Relaxed crystal structures

FeCo (P4/nmm), relaxed in r2SCAN:
{"group": "P4/nmm", "origin": 2, "cell": {"a": 2.832, "c": 17.079}, "sites": [["Fe", "2c", 0.25, 0.25, 0.0441], ["Fe", "2c", 0.25, 0.25, 0.2102], ["Fe", "2c", 0.25, 0.25, 0.3771], ["Co", "2c", 0.25, 0.25, 0.5424], ["Co", "2c", 0.25, 0.25, 0.7076], ["Co", "2c", 0.25, 0.25, 0.8734]]}
